Relaxed structures from a DFT study of an O vacancy holding one H in amorphous In-Ga-Zn oxide (In:Ga:Zn = 1:2:1)

They can include metastable forms and reference structures, such as a clean host or a free molecule. Learned potentials proposed many of the starting structures, and made any amorphous part.

A periodic cell (Ga36HIn18O98Zn18, charge +1), relaxed in r2SCAN:
171
Lattice="13.0268 0 0 0 13.0268 0 0 0 13.0268" pbc="T T T"
Ga 3.382 8.245 0.042
O 8.497 12.918 0.13
O 12.853 3.816 0.209
Ga 1.451 2.917 0.414
Ga 10.371 8.089 0.363
O 8.146 5.397 0.532
O 6.985 2.535 0.606
O 4.83 9.156 0.603
O 10.2 9.95 0.641
Ga 8.598 1.578 0.693
Ga 11.972 10.358 0.744
O 12.375 8.49 0.758
Ga 13.002 0.518 0.94
Ga 11.293 3.117 0.977
Zn 8.781 11.252 1.076
O 0.183 11.731 1.1
Ga 1.453 5.985 1.177
O 1.611 1.334 1.375
O 2.283 4.333 1.399
O 4.234 2.376 1.49
O 2.925 7.104 1.512
O 7.354 9.93 1.634
O 11.77 1.569 1.874
Ga 9.13 5.576 2.033
O 9.708 7.364 2.001
O 10.618 4.48 2.096
Zn 5.672 9.003 2.347
In 3.418 0.529 2.428
Ga 3.783 3.996 2.406
O 5.54 4.533 2.418
O 0.24 6.212 2.48
O 8.532 1.724 2.554
In 6.412 2.326 2.641
O 6.917 7.498 2.616
Ga 8.387 8.625 2.613
O 2.928 11.568 2.743
Zn 12.637 8.116 2.769
O 12.01 10.116 2.807
O 9.673 11.942 2.75
O 5.536 0.353 2.883
In 0.94 10.967 2.973
Ga 2.763 7.826 3.205
O 1.344 8.946 3.247
Ga 6.458 5.878 3.287
O 4.238 8.797 3.537
O 8.173 5.164 3.631
In 11.815 5.24 3.626
Ga 9.218 0.43 3.666
Ga 10.49 10.609 3.731
H 0.294 0.295 3.809
Zn 12.163 1.556 3.756
O 9.21 9.354 4.051
O 3.2 3.94 4.194
O 12.542 3.398 4.254
O 3.07 1.041 4.385
Ga 6.059 12.559 4.438
O 12.051 7.134 4.568
In 3.463 10.395 4.57
O 10.707 0.72 4.712
O 6.076 2.699 4.676
O 2.404 6.784 4.692
O 7.782 0.161 4.808
O 5.547 6.294 4.783
O 5.51 10.873 4.803
Zn 1.372 3.753 4.906
O 1.53 11.163 5.067
Zn 4.236 2.351 5.157
Zn 3.812 5.513 5.173
In 1.435 0.265 5.42
Ga 8.625 4.602 5.401
O 11.187 10.995 5.439
O 10.45 5.05 5.479
Ga 0.717 6.992 5.458
O 8.62 2.816 5.73
Ga 7.145 1.657 5.845
O 5.604 0.384 6.075
O 1.06 2.252 6.095
Zn 11.798 3.573 6.114
O 0.602 5.223 6.076
Zn 10.818 6.949 6.102
O 3.708 9.212 6.407
Ga 11.186 12.997 6.354
Ga 6.132 6.456 6.512
O 0.481 8.437 6.514
In 5.965 9.906 6.615
In 0.146 10.459 6.607
O 7.595 5.382 6.778
In 9.818 10.172 6.808
O 12.949 12.589 6.841
O 9.494 8.146 6.867
O 7.792 10.836 7.023
O 11.222 1.795 7.08
O 4.033 2.38 7.129
O 4.424 5.767 7.058
O 2.649 0.178 7.302
Zn 3.268 7.383 7.26
O 6.273 8.028 7.419
Ga 4.46 0.51 7.462
Ga 2.169 2.189 7.543
Zn 9.363 2.302 7.47
O 9.994 12.233 7.572
O 7.691 1.172 7.671
Ga 8.187 12.415 7.924
O 12.277 3.98 8.034
Ga 0.825 5.05 8.036
O 1.626 6.723 8.133
O 11.414 6.748 8.135
O 11.722 9.795 8.102
Ga 3.332 9.911 8.139
O 1.655 10.568 8.244
O 4.895 10.917 8.167
O 2.251 3.875 8.252
Zn 4.309 4.193 8.301
Zn 12.983 8.044 8.418
Ga 12.299 2.182 8.569
Ga 9.877 7.746 8.624
O 9.266 3.697 8.745
O 0.984 1.629 8.949
O 6.022 3.479 8.95
Zn 10.766 5.027 8.88
In 1.385 12.545 8.892
In 7.518 4.931 9.009
O 3.671 8.31 9.062
O 4.898 0.428 9.219
Zn 5.62 7.957 9.343
O 8.975 6.439 9.513
O 7.594 12.157 9.64
O 9.712 9.242 9.742
Zn 6.029 11.014 9.73
In 6.51 1.657 9.761
O 11.213 1.749 9.958
O 3.582 5.067 10.027
In 11.413 10.55 10.042
O 12.753 12.149 9.976
O 0.759 5.074 10.104
O 6.196 6.263 10.059
In 2.247 6.866 10.195
Zn 2.148 3.721 10.314
O 0.445 8.015 10.344
O 6.565 9.214 10.5
In 9.626 2.873 10.777
O 10.793 4.618 10.811
O 2.455 12.341 10.773
O 8.198 1.363 10.886
Ga 4.177 12.94 10.928
Ga 11.772 0.32 10.973
Ga 8.367 9.192 10.992
O 10.35 12.154 11.014
O 7.964 4.276 11.165
Ga 4.865 5.68 11.151
Ga 8.547 12.523 11.291
O 5.187 11.528 11.442
O 5.029 1.425 11.581
In 9.197 6.001 11.612
In 12.498 5.345 11.713
O 3.792 7.102 11.702
Zn 1.399 11.03 11.69
O 12.572 10.207 11.861
O 2.594 2.903 12.003
O 8.103 10.754 11.963
Ga 0.373 8.399 12.171
O 12.728 1.048 12.289
O 8.76 7.959 12.271
O 5.263 4.371 12.421
O 1.023 6.551 12.519
O 11.02 6.635 12.458
O 1.99 9.322 12.522
Ga 4.357 2.726 12.627
In 6.216 10.176 12.611
Ga 7.079 4.14 12.788
O 9.896 2.636 12.928

A periodic cell (Ga36HIn18O98Zn18, charge +1), relaxed in HSE06:
171
Lattice="13.0268 0 0 0 13.0268 0 0 0 13.0268" pbc="T T T"
Ga 3.385 8.228 0.037
O 8.506 12.918 0.116
O 12.852 3.809 0.204
Ga 10.374 8.092 0.348
Ga 1.452 2.923 0.427
O 8.161 5.384 0.528
O 6.991 2.538 0.611
O 4.838 9.141 0.571
O 10.213 9.951 0.617
Ga 8.597 1.571 0.692
Ga 11.98 10.354 0.747
O 12.376 8.492 0.753
Ga 13.002 0.518 0.945
Ga 11.293 3.117 0.976
Zn 8.787 11.247 1.066
O 0.163 11.736 1.136
Ga 1.452 5.985 1.188
O 1.611 1.335 1.373
O 2.281 4.335 1.414
O 4.228 2.371 1.488
O 2.918 7.11 1.518
O 7.348 9.919 1.608
O 11.782 1.581 1.875
Ga 9.134 5.574 2.03
O 9.7 7.36 1.973
O 10.627 4.487 2.098
Zn 5.658 8.979 2.319
In 3.4 0.526 2.439
Ga 3.785 3.988 2.41
O 5.535 4.529 2.416
O 8.515 1.691 2.548
O 0.233 6.208 2.481
In 6.405 2.297 2.629
O 6.907 7.485 2.594
Ga 8.373 8.613 2.582
Zn 12.637 8.115 2.77
O 12.003 10.109 2.813
O 2.905 11.578 2.76
O 9.655 11.916 2.764
O 5.513 0.344 2.882
In 0.926 10.966 2.99
Ga 2.753 7.841 3.204
O 1.336 8.954 3.24
Ga 6.459 5.869 3.277
O 4.222 8.821 3.521
O 8.177 5.176 3.629
In 11.817 5.241 3.628
Ga 9.205 0.405 3.666
Ga 10.477 10.58 3.736
H 0.301 0.296 3.824
Zn 12.145 1.57 3.761
O 9.198 9.323 4.016
O 3.204 3.945 4.195
O 12.536 3.412 4.265
O 3.06 1.04 4.386
Ga 6.035 12.57 4.446
O 6.072 2.677 4.649
O 12.059 7.116 4.577
In 3.459 10.397 4.577
O 10.695 0.708 4.706
O 2.398 6.798 4.688
O 7.761 0.161 4.8
O 5.56 6.293 4.774
O 5.486 10.894 4.834
Zn 1.371 3.751 4.912
O 1.531 11.159 5.074
Zn 4.232 2.351 5.156
Zn 3.814 5.533 5.155
In 1.438 0.259 5.425
Ga 8.622 4.615 5.402
O 11.168 10.968 5.443
O 10.442 5.058 5.48
Ga 0.719 6.991 5.473
O 8.6 2.834 5.737
Ga 7.145 1.658 5.834
O 5.589 0.406 6.074
O 1.069 2.243 6.089
Zn 11.794 3.593 6.124
O 0.618 5.224 6.089
Zn 10.816 6.957 6.109
Ga 11.184 13.001 6.348
O 3.703 9.22 6.407
Ga 6.133 6.461 6.503
O 0.464 8.438 6.519
In 5.973 9.92 6.622
In 0.149 10.459 6.619
O 7.593 5.392 6.779
In 9.832 10.185 6.844
O 12.942 12.58 6.816
O 9.511 8.168 6.89
O 4.428 5.772 7.043
O 7.801 10.838 7.022
O 11.214 1.801 7.077
O 4.019 2.393 7.131
O 2.652 0.19 7.316
Zn 3.28 7.385 7.272
O 6.261 8.037 7.397
Ga 4.457 0.542 7.467
Ga 2.154 2.186 7.548
Zn 9.349 2.309 7.471
O 9.992 12.243 7.56
O 7.688 1.167 7.657
Ga 8.188 12.419 7.919
O 12.281 3.981 8.043
Ga 0.833 5.045 8.046
O 1.628 6.718 8.135
O 11.411 6.751 8.149
O 11.73 9.814 8.121
Ga 3.341 9.911 8.136
O 1.671 10.586 8.234
O 4.912 10.89 8.183
O 2.241 3.859 8.276
Zn 4.309 4.2 8.294
Zn 12.982 8.039 8.427
Ga 12.284 2.18 8.566
Ga 9.882 7.747 8.64
O 9.265 3.698 8.757
O 0.961 1.611 8.93
Zn 10.771 5.025 8.9
In 1.39 12.545 8.899
O 6.033 3.484 8.951
In 7.526 4.931 9.014
O 3.673 8.312 9.062
O 4.924 0.427 9.213
Zn 5.634 7.961 9.334
O 8.981 6.434 9.518
O 7.62 12.145 9.635
Zn 6.051 11.015 9.741
In 6.506 1.675 9.768
O 9.732 9.236 9.763
O 11.212 1.756 9.967
O 3.586 5.074 10.017
O 6.19 6.256 10.043
O 12.752 12.154 9.964
O 0.759 5.09 10.117
In 11.426 10.555 10.058
In 2.253 6.87 10.185
Zn 2.151 3.743 10.332
O 0.476 8.023 10.351
O 6.577 9.21 10.505
In 9.625 2.875 10.783
O 10.795 4.611 10.832
O 2.474 12.332 10.762
O 8.197 1.366 10.865
Ga 4.192 12.938 10.919
Ga 11.778 0.322 10.965
Ga 8.376 9.194 10.999
O 10.359 12.156 11.005
Ga 4.868 5.676 11.141
O 7.973 4.281 11.171
Ga 8.558 12.523 11.281
O 5.201 11.537 11.45
O 5.013 1.437 11.566
In 9.205 6.001 11.611
In 12.5 5.344 11.722
O 3.779 7.08 11.701
Zn 1.432 11.006 11.68
O 12.592 10.211 11.861
O 2.594 2.918 12.018
O 8.098 10.756 11.959
Ga 0.38 8.393 12.176
O 12.722 1.028 12.296
O 8.762 7.951 12.264
O 5.272 4.365 12.406
O 11.03 6.662 12.414
O 1.01 6.545 12.538
O 2 9.309 12.525
Ga 4.355 2.728 12.63
In 6.22 10.175 12.603
Ga 7.084 4.14 12.787
O 9.894 2.631 12.934

A periodic cell (Ga36In18O99Zn18), relaxed in r2SCAN:
171
Lattice="13.0268 0 0 0 13.0268 0 0 0 13.0268" pbc="T T T"
Ga 3.37 8.232 0.024
O 12.845 3.826 0.144
O 8.477 12.948 0.135
Ga 1.398 2.839 0.306
Ga 10.386 8.097 0.355
O 8.114 5.431 0.528
O 7.001 2.558 0.606
O 4.852 9.107 0.566
O 10.207 9.965 0.628
Ga 8.612 1.604 0.711
O 12.372 8.486 0.707
Ga 11.99 10.358 0.714
Ga 11.301 3.141 0.949
O 0.346 11.638 0.915
Ga 1.444 5.952 1.137
Zn 8.796 11.272 1.06
Ga 0.055 0.469 1.261
O 1.715 1.351 1.348
O 2.269 4.296 1.32
O 4.274 2.378 1.487
O 2.907 7.091 1.493
O 7.348 9.946 1.613
O 11.716 1.626 1.875
Ga 9.131 5.597 2.012
O 9.699 7.388 1.994
O 10.617 4.503 2.081
Zn 5.658 8.998 2.327
In 3.41 0.507 2.442
Ga 3.75 3.993 2.366
O 5.509 4.553 2.413
O 0.245 6.216 2.457
O 8.515 1.738 2.567
In 6.382 2.325 2.625
O 6.92 7.515 2.619
Ga 8.386 8.649 2.601
Zn 12.657 8.14 2.727
O 12.009 10.146 2.741
O 2.988 11.525 2.737
O 9.68 11.974 2.737
O 5.541 0.342 2.88
In 0.928 11.055 3.002
Ga 2.728 7.841 3.171
O 1.331 8.988 3.238
Ga 6.45 5.887 3.268
O 0.322 0.064 3.397
O 4.236 8.76 3.523
O 8.168 5.175 3.615
In 11.817 5.248 3.615
Ga 9.2 0.44 3.674
Ga 10.511 10.634 3.701
Zn 12.079 1.561 3.755
O 9.214 9.391 4.027
O 3.177 3.947 4.166
O 12.513 3.403 4.264
O 3.122 1.01 4.411
Ga 6.043 12.552 4.442
O 12.046 7.146 4.547
In 3.483 10.373 4.55
O 6.068 2.691 4.671
O 2.389 6.799 4.668
O 7.768 0.154 4.811
O 10.648 0.76 4.767
O 5.548 6.294 4.774
O 5.532 10.85 4.796
Zn 1.351 3.75 4.891
Zn 4.226 2.375 5.149
Zn 3.799 5.531 5.136
O 1.606 11.129 5.129
In 1.416 0.231 5.317
Ga 8.617 4.609 5.386
Ga 0.71 7.011 5.445
O 11.184 11.001 5.419
O 10.44 5.053 5.479
O 8.6 2.824 5.732
Ga 7.132 1.649 5.843
O 1.052 2.213 6.037
O 5.612 0.353 6.099
Zn 11.781 3.542 6.117
O 0.592 5.236 6.052
Zn 10.818 6.954 6.088
O 3.722 9.196 6.417
Ga 11.187 12.993 6.362
Ga 6.123 6.455 6.504
O 0.46 8.447 6.512
In 5.967 9.902 6.621
In 0.187 10.486 6.623
O 7.591 5.387 6.769
In 9.831 10.18 6.789
O 12.953 12.606 6.78
O 9.499 8.159 6.853
O 4.417 5.758 7.035
O 7.796 10.831 7.027
O 4.033 2.368 7.117
O 11.212 1.775 7.15
O 2.629 0.18 7.334
Zn 3.275 7.375 7.262
O 6.279 8.021 7.42
Ga 4.441 0.499 7.465
Ga 2.15 2.154 7.497
Zn 9.351 2.306 7.462
O 9.999 12.221 7.586
O 7.692 1.169 7.667
Ga 8.188 12.412 7.922
O 12.279 3.966 8.016
Ga 0.823 5.048 8.002
O 1.623 6.721 8.116
O 11.4 6.76 8.122
O 11.746 9.832 8.102
Ga 3.334 9.901 8.145
O 2.244 3.868 8.171
O 4.899 10.909 8.177
Zn 4.301 4.172 8.267
O 1.669 10.584 8.284
Zn 12.971 8.063 8.411
Ga 12.305 2.175 8.624
Ga 9.868 7.767 8.617
O 9.265 3.708 8.735
Zn 10.77 5.031 8.841
O 6.024 3.477 8.934
O 1.014 1.66 8.969
In 7.512 4.941 9
In 1.443 12.55 8.992
O 3.671 8.297 9.065
O 4.876 0.424 9.233
Zn 5.622 7.964 9.348
O 8.941 6.48 9.505
O 7.605 12.168 9.644
O 9.723 9.288 9.711
Zn 6.033 11.032 9.737
In 6.499 1.655 9.757
O 12.707 12.289 9.938
O 3.569 5.032 9.996
O 6.174 6.257 10.046
In 11.42 10.65 10.017
O 11.321 1.844 10.115
O 0.757 5.044 10.073
Zn 2.131 3.665 10.241
In 2.229 6.829 10.183
O 0.414 7.954 10.325
O 6.58 9.225 10.493
In 9.627 2.903 10.772
O 10.777 4.671 10.769
O 8.207 1.385 10.856
O 2.44 12.376 10.903
Ga 8.389 9.228 10.97
Ga 4.177 12.949 10.969
Ga 11.844 0.383 11.129
Ga 4.842 5.658 11.125
O 10.383 12.229 11.073
O 7.956 4.296 11.158
Ga 8.566 12.558 11.297
O 5.201 11.534 11.453
O 5.056 1.428 11.594
In 9.185 6.02 11.602
In 12.489 5.381 11.676
O 3.769 7.075 11.685
O 12.555 10.211 11.806
O 2.597 2.869 11.939
O 8.118 10.781 11.952
Zn 1.356 11.203 12.048
Ga 0.391 8.443 12.12
O 8.791 7.989 12.24
O 5.252 4.367 12.405
O 12.822 0.972 12.506
O 1.022 6.56 12.49
O 10.984 6.565 12.539
O 1.997 9.337 12.527
Ga 4.341 2.724 12.624
In 6.235 10.175 12.611
Ga 7.069 4.156 12.782
O 9.882 2.672 12.915

A periodic cell (Ga36HIn18O98Zn18, charge -1), relaxed in r2SCAN:
171
Lattice="13.0268 0 0 0 13.0268 0 0 0 13.0268" pbc="T T T"
Ga 3.384 8.249 0.077
O 8.493 12.956 0.114
O 12.841 3.856 0.179
Ga 1.432 2.935 0.414
Ga 10.441 8.079 0.394
O 8.132 5.431 0.527
O 7.003 2.555 0.575
O 4.84 9.175 0.611
Ga 8.618 1.614 0.694
O 12.418 8.522 0.746
Ga 11.918 10.382 0.716
O 10.151 9.904 0.826
Ga 12.961 0.53 0.956
Ga 11.297 3.145 0.962
Ga 1.443 6.014 1.137
Zn 8.777 11.291 1.074
O 0.078 11.741 1.209
O 2.291 4.368 1.36
O 1.472 1.442 1.456
O 4.266 2.386 1.453
O 2.917 7.112 1.528
O 7.326 9.961 1.632
O 11.666 1.574 1.857
In 3.433 0.162 2.05
Ga 9.139 5.585 2.023
O 9.711 7.366 2.024
O 10.596 4.457 2.128
Ga 3.769 3.963 2.384
O 5.513 4.559 2.404
O 0.211 6.18 2.44
Zn 5.648 9.015 2.375
O 8.492 1.723 2.545
In 6.323 2.225 2.566
O 6.914 7.511 2.591
Ga 8.388 8.644 2.579
Zn 12.608 8.075 2.748
O 9.677 11.958 2.744
O 5.576 0.215 2.783
O 2.898 11.25 2.785
O 11.985 10.03 2.87
In 0.888 10.85 3.044
Ga 2.769 7.769 3.248
Ga 6.452 5.885 3.254
O 1.297 8.811 3.395
O 8.174 5.19 3.624
In 11.818 5.217 3.632
O 4.272 8.681 3.604
Ga 9.201 0.442 3.654
Zn 12.166 1.539 3.72
Ga 10.457 10.597 3.722
H 0.245 0.277 3.814
O 9.146 9.376 4.048
O 3.115 0.788 4.155
O 3.191 3.873 4.175
O 12.538 3.38 4.271
Ga 6.044 12.505 4.387
O 5.999 2.595 4.606
O 12.055 7.096 4.582
In 3.465 10.314 4.608
O 10.67 0.779 4.703
O 2.434 6.705 4.731
O 7.769 0.133 4.791
O 5.57 6.245 4.785
O 5.534 10.806 4.787
Zn 1.368 3.761 4.907
Zn 4.144 2.154 5.018
O 1.522 11.109 5.118
Zn 3.854 5.415 5.164
In 1.49 0.222 5.354
Ga 8.61 4.61 5.384
O 11.134 11.023 5.425
O 10.44 5.025 5.495
Ga 0.735 7.013 5.452
O 8.545 2.827 5.723
Ga 7.098 1.625 5.801
O 1.159 2.21 6.04
O 5.6 0.3 6.056
Zn 11.777 3.546 6.115
O 0.6 5.226 6.078
Zn 10.83 6.931 6.107
Ga 11.181 12.99 6.303
O 3.711 9.186 6.444
Ga 6.135 6.463 6.507
O 0.497 8.452 6.525
In 5.981 9.908 6.624
In 0.173 10.508 6.675
O 12.941 12.627 6.737
O 7.621 5.421 6.773
O 9.51 8.142 6.849
In 9.825 10.177 6.817
O 4.038 2.331 7.04
O 7.8 10.832 7.032
O 11.208 1.797 7.077
O 4.435 5.759 7.051
Zn 3.269 7.358 7.259
O 2.653 0.135 7.368
Zn 9.343 2.313 7.439
O 6.285 8.027 7.427
Ga 4.468 0.484 7.452
Ga 2.19 2.127 7.539
O 7.678 1.169 7.647
O 9.996 12.252 7.56
Ga 8.195 12.418 7.921
O 12.317 3.943 8.024
Ga 0.854 5.025 8.021
O 1.638 6.702 8.141
O 11.423 6.756 8.146
O 11.725 9.792 8.087
O 2.279 3.837 8.243
Ga 3.337 9.891 8.173
O 4.91 10.884 8.197
Zn 4.302 4.186 8.276
O 1.679 10.585 8.301
Zn 13.009 8.053 8.416
Ga 12.322 2.122 8.554
Ga 9.878 7.76 8.613
O 9.276 3.721 8.719
Zn 10.814 5.011 8.848
O 6.045 3.535 8.865
O 1.015 1.617 8.965
In 7.539 4.981 8.995
O 3.682 8.284 9.074
In 1.511 12.515 9.132
O 4.997 0.434 9.191
Zn 5.633 7.984 9.357
O 8.968 6.482 9.527
O 7.64 12.119 9.639
In 6.563 1.737 9.693
O 9.67 9.3 9.658
Zn 6.042 11.034 9.752
O 12.633 12.263 9.756
O 11.238 1.802 9.972
O 3.585 5.073 10.03
In 11.41 10.594 10.012
O 0.768 5.08 10.108
O 6.202 6.286 10.062
In 2.241 6.859 10.219
Zn 2.15 3.708 10.308
O 0.506 8.087 10.331
O 6.574 9.228 10.538
O 8.238 1.383 10.815
In 9.653 2.913 10.762
O 10.816 4.68 10.778
O 2.612 12.447 10.925
Ga 4.314 0.041 10.954
Ga 11.779 0.33 10.952
Ga 8.394 9.227 10.976
O 10.349 12.185 11.021
Ga 4.865 5.71 11.147
O 7.973 4.296 11.15
Ga 8.557 12.55 11.279
O 5.133 1.597 11.489
O 5.273 11.603 11.481
In 9.222 6.007 11.623
In 12.517 5.42 11.724
O 3.799 7.133 11.713
O 12.29 10.134 11.853
O 2.595 2.909 12.002
O 8.149 10.768 11.982
Ga 0.446 8.659 12.111
O 8.887 7.993 12.22
O 12.701 1.04 12.292
O 5.271 4.426 12.422
O 1.054 6.654 12.488
Ga 4.363 2.771 12.626
O 2.079 9.481 12.645
O 10.991 6.486 12.663
In 6.253 10.213 12.655
Zn 2.606 11.465 12.741
Ga 7.08 4.165 12.778
O 9.884 2.697 12.911

A periodic cell (Ga36HIn18O98Zn18, charge -1), relaxed in HSE06:
171
Lattice="13.0268 0 0 0 13.0268 0 0 0 13.0268" pbc="T T T"
Ga 3.377 8.249 0.065
O 8.509 12.958 0.096
O 12.839 3.852 0.176
Ga 1.436 2.944 0.43
Ga 10.443 8.084 0.382
O 8.149 5.418 0.521
O 7.011 2.558 0.575
O 4.843 9.168 0.576
Ga 8.62 1.609 0.687
Ga 11.924 10.378 0.726
O 12.421 8.527 0.751
O 10.161 9.905 0.811
Ga 12.956 0.532 0.966
Ga 11.296 3.146 0.959
Ga 1.442 6.019 1.144
Zn 8.778 11.287 1.066
O 0.049 11.747 1.249
O 4.282 2.4 1.449
O 2.29 4.377 1.372
O 1.456 1.452 1.457
O 2.9 7.134 1.527
O 7.319 9.953 1.601
O 11.666 1.585 1.861
In 3.43 0.097 2.036
Ga 9.138 5.585 2.021
O 9.701 7.363 1.998
O 10.604 4.469 2.124
Zn 5.629 8.989 2.342
Ga 3.776 3.965 2.383
O 5.497 4.591 2.391
O 0.202 6.175 2.436
O 8.472 1.686 2.532
In 6.308 2.172 2.538
Ga 8.374 8.636 2.547
O 6.905 7.505 2.567
O 5.562 0.179 2.775
Zn 12.607 8.073 2.751
O 2.869 11.226 2.829
O 9.656 11.935 2.753
O 11.974 10.023 2.888
In 0.866 10.844 3.075
Ga 6.449 5.888 3.246
Ga 2.756 7.784 3.245
O 1.283 8.812 3.411
O 8.174 5.206 3.622
In 11.821 5.216 3.628
O 4.26 8.692 3.595
Ga 9.185 0.419 3.651
Zn 12.146 1.554 3.726
Ga 10.436 10.573 3.729
H 0.248 0.27 3.82
O 9.128 9.349 4.016
O 3.116 0.76 4.147
O 3.197 3.877 4.171
O 12.534 3.395 4.281
Ga 6.018 12.509 4.397
O 5.99 2.564 4.559
O 12.065 7.073 4.592
In 3.457 10.301 4.629
O 10.652 0.772 4.696
O 2.426 6.709 4.717
O 7.747 0.13 4.782
O 5.586 6.248 4.783
O 5.505 10.822 4.831
Zn 1.37 3.761 4.909
Zn 4.13 2.148 5
Zn 3.859 5.435 5.145
O 1.52 11.101 5.14
In 1.495 0.211 5.347
Ga 8.603 4.626 5.383
O 11.096 11.017 5.428
O 10.43 5.033 5.495
Ga 0.74 7.013 5.463
O 8.517 2.847 5.724
Ga 7.092 1.628 5.78
O 1.18 2.197 6.022
O 5.589 0.323 6.055
Zn 11.771 3.568 6.122
O 0.624 5.226 6.092
Zn 10.828 6.939 6.112
Ga 11.175 12.983 6.288
Ga 6.138 6.467 6.504
O 0.479 8.45 6.535
O 3.701 9.186 6.455
In 5.995 9.919 6.637
In 0.193 10.509 6.705
O 12.931 12.615 6.709
O 7.621 5.431 6.778
O 9.53 8.166 6.868
In 9.843 10.193 6.86
O 4.027 2.347 7.032
O 4.44 5.759 7.039
O 7.812 10.835 7.038
O 11.2 1.805 7.065
Zn 3.284 7.354 7.283
O 2.663 0.148 7.386
Zn 9.33 2.32 7.431
O 6.275 8.035 7.411
Ga 4.469 0.523 7.454
Ga 2.177 2.12 7.537
O 7.675 1.169 7.63
O 9.995 12.268 7.556
Ga 8.197 12.428 7.915
O 12.323 3.945 8.029
Ga 0.867 5.016 8.029
O 1.641 6.695 8.149
O 11.736 9.816 8.105
O 11.417 6.758 8.159
Ga 3.349 9.888 8.18
O 4.93 10.853 8.216
O 2.273 3.814 8.269
Zn 4.305 4.187 8.266
O 1.704 10.606 8.305
Zn 13.008 8.04 8.427
Ga 12.306 2.121 8.544
Ga 9.878 7.756 8.625
O 9.277 3.721 8.726
O 0.989 1.595 8.938
O 6.057 3.538 8.868
Zn 10.821 5.008 8.867
In 7.548 4.979 9.002
O 3.687 8.283 9.082
In 1.523 12.52 9.148
O 5.024 0.44 9.183
Zn 5.647 7.986 9.353
O 8.972 6.476 9.533
O 7.656 12.122 9.632
In 6.568 1.75 9.693
O 9.69 9.29 9.675
Zn 6.066 11.033 9.762
O 12.658 12.25 9.781
O 11.236 1.801 9.97
O 3.589 5.083 10.02
O 6.198 6.279 10.05
In 11.426 10.593 10.03
O 0.769 5.092 10.121
In 2.243 6.863 10.217
Zn 2.158 3.731 10.329
O 0.533 8.096 10.337
O 6.589 9.225 10.543
O 8.241 1.388 10.796
In 9.656 2.913 10.764
O 10.82 4.671 10.794
Ga 4.339 0.044 10.944
Ga 11.783 0.33 10.944
O 2.64 12.46 10.914
Ga 8.405 9.228 10.982
O 10.355 12.185 10.996
Ga 4.865 5.711 11.139
O 7.985 4.301 11.154
Ga 8.568 12.551 11.266
O 5.128 1.61 11.476
O 5.291 11.612 11.487
In 9.229 6.007 11.622
In 12.521 5.415 11.732
O 3.784 7.116 11.715
O 12.289 10.123 11.862
O 2.598 2.925 12.02
O 8.147 10.77 11.972
Ga 0.454 8.661 12.117
O 8.884 7.986 12.217
O 12.675 1.022 12.305
O 5.282 4.423 12.404
O 1.042 6.652 12.5
Ga 4.367 2.775 12.627
O 11.002 6.518 12.616
O 2.083 9.486 12.639
In 6.259 10.21 12.644
Ga 7.085 4.165 12.775
Zn 2.635 11.487 12.753
O 9.884 2.694 12.912
